Relaxed point defects in AsCu3S4 (Pmn21)

Each is one defect in a periodic cell, named by the atoms that it adds and removes. Nearby atoms may have rearranged, and its site needn't be the most stable one. Unless it was free, the lattice is the bulk crystal's, which may come from another functional.

One S vacancy (As8Cu24S31, charge -2), loosely relaxed in r2SCAN:
63
Lattice="7.3729 6.4068 -6.1267 7.3729 -6.4068 -6.1267 -7.3729 6.4068 -6.1267" pbc="T T T"
S 7.376 5.35 -16.184
Cu 5.585 4.265 -15.342
Cu 9.166 4.264 -15.34
S 7.372 1.035 -13.061
S 5.563 4.231 -13.075
S 9.183 4.232 -13.072
S 1.735 4.281 -13.051
S 3.687 7.465 -13.105
S 1.96 10.678 -13.111
S 3.649 1.198 -13.004
S 11.097 1.199 -13.003
Cu 3.658 5.308 -12.42
Cu 1.827 8.542 -12.362
As 7.373 5.314 -12.282
Cu 5.533 2.087 -12.23
Cu 9.21 2.084 -12.231
Cu 1.757 2.15 -12.244
As 0.001 5.364 -11.982
S 3.65 5.466 -10.162
S 7.374 -1.106 -10.074
S -1.875 8.573 -10.092
S 1.878 8.573 -10.09
S 3.672 -1.014 -9.961
S 11.077 -1.015 -9.962
S 5.518 2.131 -9.973
S 9.228 2.131 -9.974
S -1.848 2.158 -9.99
S 1.842 2.16 -9.993
S 7.374 5.244 -10.016
Cu 5.415 4.316 -9.268
Cu 9.333 4.314 -9.267
Cu 5.553 -2.102 -9.188
Cu 9.195 -2.102 -9.188
Cu 0 1.023 -9.168
Cu 7.374 0.98 -9.199
As 3.682 1.066 -9.21
As 11.065 1.064 -9.209
As 3.697 7.518 -9.179
Cu 0.001 7.977 -9.087
Cu -2.443 4.079 -9.039
Cu 2.441 4.077 -9.037
S 3.697 1.058 -6.979
S 5.414 4.273 -6.986
S 7.372 -5.438 -6.936
S 5.638 -2.126 -6.925
S 0.003 1.024 -6.917
S 7.378 0.963 -6.943
S -2.069 4.219 -6.889
S 2.068 4.216 -6.886
Cu 3.713 -1.099 -6.294
As -0.001 5.217 -6.268
Cu 5.56 2.139 -6.239
As 7.375 5.238 -6.225
Cu 5.616 -4.256 -6.114
Cu -1.85 2.094 -6.125
Cu 1.86 2.086 -6.124
Cu -3.731 5.524 -6.082
Cu 3.731 5.523 -6.083
S 3.723 -0.939 -4.036
S -1.847 2.158 -3.86
S 1.848 2.158 -3.858
Cu 0 0.965 -3.088
As 3.678 1.111 -3.055

One Cu vacancy (As8Cu23S32, charge -1), loosely relaxed in r2SCAN:
63
Lattice="7.3729 6.4068 -6.1267 7.3729 -6.4068 -6.1267 -7.3729 6.4068 -6.1267" pbc="T T T"
S 7.377 5.392 -16.183
Cu 5.585 4.316 -15.337
Cu 9.171 4.317 -15.336
S 7.372 0.986 -13.064
S 3.694 1.108 -13.107
S 11.054 1.109 -13.105
S 5.55 4.261 -13.062
S 9.199 4.262 -13.06
S 3.684 7.535 -13.115
S 1.828 10.66 -13.052
S 1.832 4.244 -13.05
Cu 5.532 2.127 -12.253
Cu 9.212 2.127 -12.255
Cu 3.689 5.417 -12.273
As 7.375 5.353 -12.289
Cu 1.841 8.526 -12.252
Cu 1.857 2.106 -12.234
As 0.003 11.716 -12.237
S 7.374 -1.121 -10.044
S 3.699 -0.981 -9.991
S 11.053 -0.983 -9.991
S -1.898 2.138 -9.979
S 1.899 2.138 -9.979
S 5.551 2.148 -9.982
S 9.203 2.149 -9.984
S 0.003 5.275 -10.038
S 7.374 5.294 -10.039
S 3.685 5.421 -10
S -1.851 8.578 -9.984
S 1.856 8.579 -9.985
Cu 5.533 -2.123 -9.19
Cu 9.216 -2.122 -9.19
Cu 7.377 0.993 -9.193
As 3.685 1.123 -9.246
As 11.065 1.119 -9.241
Cu -1.847 4.264 -9.19
Cu 1.852 4.263 -9.191
Cu 5.534 4.293 -9.191
Cu 9.214 4.291 -9.192
Cu 0.002 7.399 -9.208
As 3.687 7.505 -9.223
S 0.004 0.942 -7.001
S 3.693 1.127 -6.992
S 7.376 -5.423 -6.922
S 5.544 -2.161 -6.923
S 7.373 0.983 -6.923
S -1.825 4.236 -6.92
S 1.829 4.236 -6.92
S 5.549 4.253 -6.924
As 7.376 -1.106 -6.155
Cu -1.792 2.073 -6.153
Cu 1.8 2.073 -6.15
As 0.002 5.307 -6.163
Cu 5.52 -4.299 -6.108
Cu 3.687 -0.99 -6.146
Cu 5.532 2.119 -6.125
Cu -3.682 5.394 -6.133
Cu 3.685 5.395 -6.133
S 3.693 -0.987 -3.872
S -1.855 2.146 -3.876
S 1.859 2.147 -3.874
Cu 0.001 0.998 -3.063
As 3.691 1.097 -3.098

One As vacancy (As7Cu24S32, charge -3), relaxed in r2SCAN:
63
Lattice="7.3729 6.4068 -6.1267 7.3729 -6.4068 -6.1267 -7.3729 6.4068 -6.1267" pbc="T T T"
S 7.375 5.346 -16.073
Cu 5.536 4.279 -15.316
Cu 9.211 4.277 -15.315
As 3.722 7.489 -15.342
S 7.375 1.009 -13.067
S 3.655 7.479 -13.072
S 1.952 10.662 -13.106
S 3.659 1.113 -12.984
S 11.088 1.112 -12.983
S 1.807 4.292 -13.034
S 5.5 4.252 -13.039
S 9.248 4.252 -13.041
Cu 5.539 2.086 -12.27
Cu 9.209 2.088 -12.27
Cu 1.815 2.212 -12.315
Cu 3.626 5.316 -12.34
As 7.374 5.304 -12.281
Cu 1.749 8.534 -12.344
S 0.001 5.254 -10.123
S 7.375 -1.076 -9.958
S 3.706 -1.021 -9.971
S 11.04 -1.023 -9.972
S 5.517 2.109 -9.988
S 9.232 2.107 -9.986
S -1.836 2.216 -9.994
S 1.84 2.216 -9.991
S 7.374 5.284 -10.007
S 3.66 5.437 -10.046
S -1.826 8.552 -10.032
S 1.829 8.555 -10.036
Cu 5.465 4.269 -9.252
Cu 9.283 4.269 -9.251
Cu 0.003 7.295 -9.305
Cu 0 1.086 -9.215
As 3.654 1.083 -9.213
Cu -1.786 4.355 -9.225
Cu 1.792 4.358 -9.223
As 3.687 7.523 -9.206
Cu 5.568 -2.135 -9.113
Cu 9.179 -2.137 -9.112
Cu 7.37 1.016 -9.079
S 5.415 4.25 -6.984
S 7.375 -5.369 -6.918
S 5.569 -2.114 -6.906
S -0.002 1.013 -6.928
S 7.37 0.96 -6.894
S 3.71 1.067 -6.941
S -1.915 4.26 -6.932
S 1.908 4.264 -6.927
Cu 5.56 -4.195 -6.19
Cu 3.75 -1.093 -6.21
Cu -1.866 2.112 -6.182
Cu 1.86 2.114 -6.182
Cu 5.615 2.126 -6.213
As 7.371 5.265 -6.171
As -0.003 5.283 -6.145
Cu -3.68 5.425 -6.11
Cu 3.681 5.424 -6.11
S 3.718 -0.972 -3.916
S -1.829 2.159 -3.907
S 1.825 2.161 -3.907
Cu 0 1.015 -3.073
As 3.686 1.117 -3.08

One As vacancy (As7Cu24S32, charge -2, atomic moments summing to 0.8 μB), loosely relaxed in r2SCAN:
63
Lattice="7.3729 6.4068 -6.1267 7.3729 -6.4068 -6.1267 -7.3729 6.4068 -6.1267" pbc="T T T"
S 7.373 5.328 -16.158
Cu 5.536 4.289 -15.319
Cu 9.21 4.29 -15.318
S 7.374 0.985 -13.073
S 3.678 1.093 -13.074
S 11.07 1.095 -13.076
S 3.67 7.492 -13.09
S 1.873 10.663 -13.061
S 5.502 4.249 -13.039
S 9.246 4.249 -13.038
S 1.788 4.294 -12.998
Cu 1.844 2.208 -12.354
Cu 5.537 2.081 -12.27
Cu 9.21 2.082 -12.27
Cu 3.621 5.312 -12.33
As 7.375 5.299 -12.287
Cu 1.745 8.51 -12.325
S 0.001 5.269 -10.118
S 3.706 -1.001 -10.003
S 11.039 -1.001 -10.005
S 5.501 2.133 -9.986
S 9.247 2.132 -9.986
S -1.874 2.19 -10.004
S 1.873 2.192 -10.002
S 7.374 5.293 -10.035
S 3.664 5.436 -10.017
S -1.846 8.562 -10
S 1.848 8.565 -10.004
S 7.373 -1.115 -9.941
Cu -1.778 4.333 -9.256
Cu 1.783 4.339 -9.258
Cu 0.004 7.314 -9.336
Cu -0.001 1.075 -9.216
As 3.662 1.082 -9.215
As 11.084 1.081 -9.215
Cu 5.484 4.29 -9.212
Cu 9.266 4.291 -9.215
As 3.683 7.515 -9.218
Cu 5.541 -2.12 -9.072
Cu 9.204 -2.122 -9.071
Cu 7.371 1.003 -9.091
S 3.697 1.082 -6.963
S 7.373 -5.369 -6.902
S 5.588 -2.111 -6.872
S -0.002 0.992 -6.932
S 7.369 0.969 -6.893
S -1.825 4.266 -6.93
S 1.824 4.266 -6.931
S 5.497 4.253 -6.934
Cu 5.532 -4.196 -6.227
Cu 3.755 -1.096 -6.201
Cu -1.856 2.124 -6.157
Cu 1.853 2.125 -6.157
Cu 5.618 2.1 -6.194
As 7.372 5.314 -6.171
As 0.001 5.32 -6.102
Cu -3.667 5.393 -6.14
Cu 3.668 5.393 -6.141
S 3.716 -0.971 -3.89
S -1.857 2.164 -3.872
S 1.853 2.164 -3.873
Cu -0.001 1.016 -3.058
As 3.689 1.109 -3.093

One interstitial S atom (As8Cu24S33, charge -2), loosely relaxed in r2SCAN:
65
Lattice="7.3729 6.4068 -6.1267 7.3729 -6.4068 -6.1267 -7.3729 6.4068 -6.1267" pbc="T T T"
S 7.237 5.005 -16.08
Cu 5.303 4.246 -15.31
Cu 9.171 4.249 -15.267
S 7.329 0.974 -13.07
S 3.628 1.06 -13.118
S 10.987 1.051 -13.065
S 5.378 4.202 -13.081
S 1.908 4.26 -13.103
S 3.67 7.514 -13.102
S 1.824 10.599 -13.067
S 9.258 4.216 -13.025
Cu 1.605 2.05 -12.801
Cu 5.506 2.098 -12.29
Cu 9.155 2.068 -12.275
As 7.344 5.217 -12.298
Cu 1.81 8.475 -12.256
Cu 3.684 5.418 -12.242
S 1.187 1.654 -10.568
S 3.512 -1.006 -10.064
S 5.878 2.266 -10.07
S 7.288 -1.13 -9.972
S 10.968 -0.986 -10.046
S -1.89 2.072 -10.008
S 9.201 2.141 -10
S 0.053 5.238 -9.986
S 7.463 5.388 -10.041
S 3.825 5.508 -9.997
S 1.834 8.526 -9.999
S 2.812 2.557 -9.902
S -1.857 8.494 -9.92
Cu 9.158 -2.138 -9.224
Cu 5.348 -2.026 -9.178
Cu -0.25 0.686 -9.163
As 11.007 1.1 -9.235
Cu -1.77 4.199 -9.171
Cu 5.66 4.33 -9.197
Cu 9.218 4.27 -9.194
Cu 0.012 7.355 -9.204
As 3.705 7.56 -9.208
Cu 7.463 0.95 -9.14
Cu 1.968 4.528 -9.071
As 4.213 0.942 -9.049
S -0.048 0.929 -6.978
S 5.421 -2.184 -6.932
S 7.335 0.991 -6.899
S 1.823 4.246 -6.886
S 5.558 4.185 -6.924
S -1.835 4.256 -6.919
S 3.646 1.08 -6.792
Cu 5.459 -4.316 -6.159
As 7.373 -1.159 -6.161
Cu -1.846 2.111 -6.208
Cu 1.723 2.084 -6.211
Cu 3.71 5.343 -6.177
Cu -3.747 5.359 -6.177
Cu 3.676 -1.015 -6.086
Cu 5.507 2.068 -6.055
As -0.027 5.315 -6.107
As 7.356 5.314 -6.148
S 1.873 2.163 -3.958
S -1.898 2.265 -3.949
S 3.74 -1.109 -3.831
Cu -0.051 1.165 -3.313
As 3.687 1.002 -3.107
S -0.263 0.942 -1.099

One interstitial As atom (As9Cu24S32, charge +1), loosely relaxed in r2SCAN:
65
Lattice="7.3729 6.4068 -6.1267 7.3729 -6.4068 -6.1267 -7.3729 6.4068 -6.1267" pbc="T T T"
S 7.311 5.234 -16.179
Cu 5.427 4.283 -15.384
Cu 9.158 4.309 -15.275
As 3.713 7.513 -15.315
S 7.486 0.934 -13.139
S 3.7 1.066 -13.123
S 11.07 1.122 -13.066
S 5.534 4.289 -13.129
S 3.681 7.511 -13.077
S 1.81 4.228 -13.018
S 9.162 4.252 -13.017
S 1.791 10.653 -13.047
Cu 5.672 1.982 -12.371
As 7.348 5.325 -12.252
Cu 3.691 5.361 -12.252
Cu 1.835 2.064 -12.166
Cu 9.257 2.132 -12.217
Cu 1.842 8.525 -12.25
As 4.274 2.799 -10.581
S 6.427 2.443 -10.231
S 7.343 -1.163 -10.026
S 3.622 -0.999 -9.989
S 11.007 -0.957 -10.002
S -1.879 2.157 -9.961
S 9.31 2.17 -9.951
S -0.014 5.292 -10.038
S 7.454 5.506 -10.01
S -1.878 8.549 -10.016
S 1.832 8.594 -9.99
S 1.489 2.103 -9.912
S 3.657 5.54 -9.942
Cu 5.595 4.415 -9.26
Cu -0.011 7.421 -9.27
Cu -1.848 4.304 -9.174
Cu 1.817 4.265 -9.168
Cu 9.201 4.32 -9.175
As 3.668 7.619 -9.164
Cu 5.468 -2.053 -9.134
Cu 9.206 -2.088 -9.149
Cu 7.525 0.847 -9.119
Cu -0.214 0.873 -9.13
As 3.338 1.041 -9.147
S 5.522 4.257 -6.956
S 7.354 -5.412 -6.908
S 5.521 -2.15 -6.887
S -0.037 0.982 -6.896
S 7.37 0.971 -6.903
S 3.637 1.099 -6.934
S -1.853 4.249 -6.914
S 1.808 4.231 -6.901
Cu 5.518 2.115 -6.18
As 7.347 5.311 -6.16
Cu 5.53 -4.29 -6.104
As 7.357 -1.117 -6.133
Cu 3.647 -1.018 -6.123
Cu -1.862 2.129 -6.106
Cu 1.802 2.102 -6.087
As -0.016 5.282 -6.15
Cu -3.721 5.377 -6.121
Cu 3.669 5.394 -6.148
S 3.684 -1 -3.86
S -1.892 2.231 -3.845
S 1.88 2.201 -3.838
As 3.683 1.081 -3.12
Cu -0.03 1.168 -3.03

S in place of one Cu atom (As8Cu23S33, charge +1), loosely relaxed in r2SCAN:
64
Lattice="7.3729 6.4068 -6.1267 7.3729 -6.4068 -6.1267 -7.3729 6.4068 -6.1267" pbc="T T T"
S 7.372 5.237 -16.257
Cu 5.561 4.249 -15.338
Cu 9.184 4.247 -15.339
S 7.372 0.988 -13.118
S 3.691 1.104 -13.117
S 11.051 1.102 -13.118
S 5.535 4.228 -13.078
S 9.208 4.23 -13.078
S 1.827 4.25 -13.068
S 3.694 7.5 -13.135
S 1.848 10.617 -13.076
Cu 1.814 2.08 -12.316
Cu 5.553 2.083 -12.276
Cu 9.19 2.084 -12.278
Cu 3.693 5.396 -12.284
Cu 1.857 8.478 -12.267
As 7.372 5.205 -12.215
S 7.373 -1.144 -10.062
S -2.105 2.266 -10.119
S 2.105 2.267 -10.119
S 0.001 5.244 -10.059
S 3.672 -1.001 -10.009
S 11.073 -1.001 -10.008
S 5.587 2.135 -10.009
S 9.158 2.135 -10.011
S 7.373 5.249 -9.992
S 3.727 5.426 -10.026
S -1.86 8.537 -10.007
S 1.854 8.537 -10.007
As 3.757 1.088 -9.267
As 10.989 1.09 -9.27
Cu -0.003 7.375 -9.255
Cu 5.522 -2.098 -9.196
Cu 9.225 -2.097 -9.195
Cu 7.373 0.954 -9.2
Cu -1.883 4.318 -9.223
Cu 1.888 4.32 -9.226
Cu 5.526 4.26 -9.201
Cu 9.22 4.26 -9.201
As 3.678 7.486 -9.228
S 0.005 1.382 -8.537
S 3.674 1.092 -7.006
S -1.849 4.312 -6.969
S 1.846 4.312 -6.969
S 7.371 -5.466 -6.942
S 5.545 -2.156 -6.942
S 7.372 0.97 -6.928
S 5.521 4.211 -6.949
S -0.005 1.204 -6.625
Cu 5.553 -4.326 -6.19
As 7.373 -1.112 -6.168
Cu 3.682 -1.012 -6.156
As 7.372 5.211 -6.175
As -0.001 5.333 -6.175
Cu 5.51 2.071 -6.142
Cu -1.996 2.253 -6.07
Cu 1.985 2.25 -6.069
Cu -3.719 5.401 -6.142
Cu 3.715 5.4 -6.141
S 3.648 -0.984 -3.897
S -1.86 2.154 -3.836
S 1.859 2.157 -3.835
Cu 0 0.989 -3.073
As 3.693 1.077 -3.1

Cu in place of one S atom (As8Cu25S31, charge +1), loosely relaxed in r2SCAN:
64
Lattice="7.3729 6.4068 -6.1267 7.3729 -6.4068 -6.1267 -7.3729 6.4068 -6.1267" pbc="T T T"
S 7.451 5.243 -16.155
Cu 5.576 4.322 -15.307
Cu 9.323 4.269 -15.311
S 7.349 0.965 -13.059
S 3.701 1.101 -13.11
S 11.034 1.098 -13.094
S 9.23 4.207 -13.05
S 3.698 7.525 -13.1
S 5.592 4.24 -13.049
S 1.898 4.297 -13.023
S 1.858 10.66 -13.05
Cu 1.732 2.129 -12.877
As 7.432 5.271 -12.273
Cu 3.794 5.421 -12.268
Cu 5.513 2.109 -12.222
Cu 9.177 2.068 -12.238
Cu 1.85 8.524 -12.247
S -0.051 5.233 -10.051
S 7.403 -1.122 -10.034
S 11.081 -1.011 -10.003
S 3.693 -0.913 -9.965
S 5.464 2.14 -9.965
S 9.197 2.137 -9.977
S -1.9 2.164 -9.991
S 7.387 5.294 -10.036
S 3.766 5.425 -10.01
S 1.885 8.541 -9.982
S -1.801 8.56 -9.965
Cu 9.236 -2.125 -9.178
Cu 5.526 -2.04 -9.193
Cu 7.314 1.008 -9.223
As 11.014 1.074 -9.211
As 3.504 1.221 -9.227
Cu -1.905 4.284 -9.157
Cu 5.561 4.264 -9.188
Cu 9.213 4.27 -9.185
Cu 0.037 7.348 -9.207
As -3.634 7.477 -9.224
As 3.721 7.52 -9.214
Cu -0.415 0.767 -9.105
Cu 1.851 4.764 -9.111
Cu 1.517 2.331 -8.417
S 3.815 1.031 -6.973
S 1.862 4.224 -6.962
S 7.27 -5.435 -6.926
S 5.569 -2.165 -6.941
S 0.039 1.031 -6.949
S 7.402 0.976 -6.946
S 5.59 4.216 -6.926
S -1.842 4.262 -6.907
As 7.387 -1.097 -6.171
As 7.401 5.289 -6.159
Cu 5.457 -4.267 -6.105
Cu 3.696 -1.067 -6.13
Cu -1.838 2.13 -6.123
Cu 5.602 2.101 -6.089
As -0.027 5.304 -6.137
Cu -3.684 5.42 -6.088
Cu 3.776 5.388 -6.139
Cu 2.047 2.04 -6.035
S 3.682 -1.011 -3.868
S -1.855 2.204 -3.862
S 1.887 2.136 -3.83
Cu -0.039 1.015 -3.084

Cu in place of one S atom (As8Cu25S31, charge -1), loosely relaxed in r2SCAN:
64
Lattice="7.3729 6.4068 -6.1267 7.3729 -6.4068 -6.1267 -7.3729 6.4068 -6.1267" pbc="T T T"
S 7.373 5.252 -16.175
Cu 5.522 4.277 -15.324
Cu 9.225 4.274 -15.324
S 1.796 4.318 -13.156
S 5.535 4.232 -13.053
S 9.211 4.234 -13.053
S 3.64 7.516 -13.116
S 1.834 10.676 -13.073
S 7.372 1.016 -13.043
S 3.632 1.138 -13.042
S 11.114 1.138 -13.043
Cu 1.755 2.213 -12.281
As 7.374 5.272 -12.273
Cu 3.666 5.388 -12.328
Cu 1.802 8.543 -12.296
Cu 5.495 2.089 -12.216
Cu 9.249 2.087 -12.218
As 0.001 5.336 -12.17
Cu -0.004 3.885 -10.365
S 7.373 -1.153 -10.059
S 3.666 5.417 -10.051
S 3.703 -1.048 -9.984
S 11.042 -1.048 -9.983
S 5.608 2.093 -9.957
S 9.138 2.096 -9.959
S -1.592 2.324 -10.03
S 1.583 2.329 -10.033
S 7.372 5.235 -10.028
S -1.875 8.536 -10.029
S 1.876 8.536 -10.031
Cu 9.203 -2.152 -9.264
Cu 5.54 -2.149 -9.266
As 3.691 1.104 -9.264
As 11.053 1.103 -9.264
Cu -0.002 0.874 -9.157
Cu 7.373 0.918 -9.185
Cu 5.471 4.257 -9.227
Cu 9.273 4.257 -9.227
As 3.708 7.497 -9.178
Cu 0.001 7.856 -9.081
Cu -2.17 4.227 -9.023
Cu 2.165 4.227 -9.025
S 7.373 -5.426 -6.993
S 5.581 -2.091 -7.031
S 3.737 1.105 -6.989
S 0.001 0.952 -6.929
S 7.373 0.989 -6.932
S -1.846 4.218 -6.851
S 1.847 4.218 -6.853
S 5.538 4.27 -6.946
Cu 5.619 -4.194 -6.152
Cu 3.713 -1.023 -6.2
Cu 1.857 2.03 -6.15
Cu 5.571 2.138 -6.168
As 0.001 5.315 -6.17
As 7.373 5.324 -6.181
Cu -1.852 2.032 -6.146
Cu -3.692 5.433 -6.117
Cu 3.69 5.431 -6.117
S 3.706 -0.988 -3.924
S -1.854 2.102 -3.881
S 1.854 2.102 -3.884
Cu 0 0.952 -3.121
As 3.666 1.092 -3.052

Cu in place of one S atom (As8Cu25S31, charge -3), loosely relaxed in r2SCAN:
64
Lattice="7.3729 6.4068 -6.1267 7.3729 -6.4068 -6.1267 -7.3729 6.4068 -6.1267" pbc="T T T"
S 7.375 5.304 -16.166
Cu 5.536 4.273 -15.326
Cu 9.214 4.277 -15.325
S 5.572 4.232 -13.056
S 9.174 4.222 -13.056
S 1.758 4.336 -13.143
S 3.638 7.461 -13.121
S 1.973 10.718 -13.077
S 7.37 1.023 -13.015
S 3.62 1.256 -12.903
S 11.125 1.25 -12.945
Cu 3.678 5.321 -12.409
Cu 1.719 2.231 -12.251
As 7.377 5.323 -12.253
Cu 1.833 8.586 -12.335
Cu 5.532 2.092 -12.164
Cu 9.215 2.074 -12.172
As -0.001 5.381 -12.137
Cu -0.083 4 -10.249
S 7.379 -1.11 -10.126
S 3.681 5.459 -10.139
S -1.861 8.553 -10.059
S 1.87 8.556 -10.062
S -1.609 2.34 -10.008
S 1.481 2.424 -10.029
S 7.379 5.235 -9.99
S 3.733 -1.044 -9.91
S 11.027 -1.039 -9.928
S 5.62 2.124 -9.916
S 9.14 2.124 -9.922
Cu 5.607 -2.155 -9.252
As 3.677 1.127 -9.266
Cu 9.152 -2.152 -9.249
Cu 7.378 0.934 -9.185
As 11.051 1.107 -9.25
Cu 5.427 4.305 -9.231
Cu 9.334 4.305 -9.234
As 3.715 7.518 -9.165
Cu 0.006 0.905 -9.107
As -3.708 7.523 -9.146
Cu -2.353 4.202 -9.044
Cu 2.264 4.239 -9.046
Cu 0.009 7.945 -9.037
S 7.37 -5.414 -6.984
S 5.617 -2.083 -7.02
S 3.752 1.057 -7.002
S 5.41 4.309 -6.95
S 0.005 1.039 -6.899
S 7.377 1.038 -6.936
S -2.122 4.257 -6.866
S 2.12 4.263 -6.858
Cu 3.696 -1.088 -6.308
As 0.004 5.202 -6.303
Cu -1.886 2.101 -6.185
Cu 1.9 2.101 -6.188
Cu 5.554 2.18 -6.205
As 7.377 5.281 -6.224
Cu 5.651 -4.18 -6.12
Cu -3.745 5.59 -6.004
Cu 3.753 5.588 -6.024
S 3.685 -0.931 -4.037
S -1.838 2.12 -3.909
S 1.851 2.126 -3.911
Cu 0.005 0.957 -3.118

Cu in place of one As atom (As7Cu25S32, charge -2), loosely relaxed in r2SCAN:
64
Lattice="7.3729 6.4068 -6.1267 7.3729 -6.4068 -6.1267 -7.3729 6.4068 -6.1267" pbc="T T T"
S 7.375 5.333 -16.117
Cu 5.542 4.288 -15.319
Cu 9.206 4.289 -15.318
S 7.378 0.98 -13.059
S 3.653 7.468 -13.073
S 1.938 10.673 -13.104
S 3.685 1.117 -13.012
S 11.067 1.116 -13.011
S 5.534 4.237 -13.045
S 9.217 4.239 -13.046
S 1.799 4.273 -13.042
Cu 5.555 2.086 -12.272
Cu 9.198 2.088 -12.271
Cu 1.838 2.166 -12.304
Cu 3.656 5.311 -12.343
As 7.375 5.319 -12.276
Cu 1.791 8.552 -12.323
Cu 0.002 5.352 -12.196
S 3.661 5.425 -10.059
S 7.373 -1.075 -9.954
S 3.693 -1.008 -9.974
S 11.053 -1.013 -9.972
S 5.512 2.127 -9.994
S 9.236 2.125 -9.993
S -1.839 2.175 -10.001
S 1.844 2.172 -10
S 0.002 5.274 -9.962
S 7.375 5.293 -10.007
S -1.849 8.566 -10.026
S 1.85 8.569 -10.03
Cu 9.274 4.284 -9.251
Cu 0.003 7.399 -9.27
Cu 5.546 -2.13 -9.154
Cu 0 1.051 -9.201
As 3.671 1.085 -9.213
As 11.078 1.082 -9.214
Cu -1.844 4.295 -9.192
Cu 1.85 4.297 -9.192
Cu 5.477 4.283 -9.25
As 3.683 7.504 -9.21
Cu 9.196 -2.132 -9.15
Cu 7.373 1.044 -9.137
S 5.437 4.265 -6.978
S 7.376 -5.361 -6.924
S 5.579 -2.134 -6.918
S 0 1.018 -6.926
S 7.374 1.013 -6.932
S 3.719 1.06 -6.945
S -1.917 4.248 -6.91
S 1.916 4.252 -6.908
Cu 5.541 -4.239 -6.177
Cu 3.723 -1.095 -6.214
Cu -1.873 2.099 -6.169
Cu 1.872 2.102 -6.171
Cu 5.582 2.145 -6.196
As 7.374 5.279 -6.189
As 0 5.264 -6.13
Cu -3.685 5.43 -6.119
Cu 3.688 5.429 -6.116
S 3.718 -0.983 -3.93
S -1.851 2.154 -3.897
S 1.849 2.158 -3.899
Cu 0.002 1.02 -3.088
As 3.688 1.098 -3.085

As in place of one S atom (As9Cu24S31, charge -1), relaxed in r2SCAN:
64
Lattice="7.3729 6.4068 -6.1267 7.3729 -6.4068 -6.1267 -7.3729 6.4068 -6.1267" pbc="T T T"
S 7.378 5.356 -16.137
Cu 5.569 4.297 -15.291
Cu 9.189 4.293 -15.295
S 3.685 1.106 -13.097
S 11.055 1.101 -13.092
S 1.828 4.254 -13.056
S 3.626 7.479 -13.1
S 1.829 10.665 -13.067
S 7.371 0.958 -13.046
S 5.564 4.207 -13.03
S 9.18 4.204 -13.031
Cu 1.824 2.106 -12.302
Cu 5.542 2.082 -12.251
Cu 3.727 5.36 -12.276
As 7.376 5.401 -12.304
Cu 1.827 8.544 -12.257
Cu 9.198 2.082 -12.244
S 7.374 5.256 -10.054
S 7.375 -1.119 -10.047
S 3.676 -0.989 -9.982
S 11.076 -0.99 -9.979
S 5.516 2.137 -9.984
S 9.24 2.134 -9.98
S -1.885 2.188 -10.041
S 1.894 2.184 -10.043
S -0.004 5.296 -10.036
S 3.686 5.436 -10.001
S -1.842 8.572 -9.99
S 1.848 8.568 -9.989
Cu -0.003 1.063 -9.29
Cu 5.532 -2.128 -9.194
Cu 9.216 -2.125 -9.192
Cu 7.372 0.995 -9.195
As 3.685 1.094 -9.213
As 11.072 1.093 -9.21
Cu -1.872 4.315 -9.206
Cu 1.854 4.301 -9.196
Cu 5.514 4.284 -9.213
Cu 9.225 4.277 -9.203
Cu 0 7.412 -9.193
As 3.679 7.514 -9.204
S 7.371 -5.45 -6.959
S 3.743 1.073 -6.978
As 0.007 1.18 -6.964
S 5.539 -2.157 -6.932
S 7.375 0.977 -6.93
S 5.539 4.249 -6.947
S -1.877 4.281 -6.943
S 1.868 4.288 -6.936
Cu 5.541 -4.303 -6.173
As 7.37 -1.103 -6.153
Cu 3.649 -1.049 -6.154
As -0.007 5.274 -6.164
Cu -1.951 2.135 -6.128
Cu 5.547 2.127 -6.129
Cu 1.958 2.157 -6.127
As 7.369 5.288 -6.14
Cu -3.698 5.407 -6.116
Cu 3.71 5.4 -6.113
S 3.673 -0.965 -3.88
S -1.872 2.147 -3.872
S 1.88 2.15 -3.865
Cu -0.001 0.974 -3.119
As 3.701 1.11 -3.08
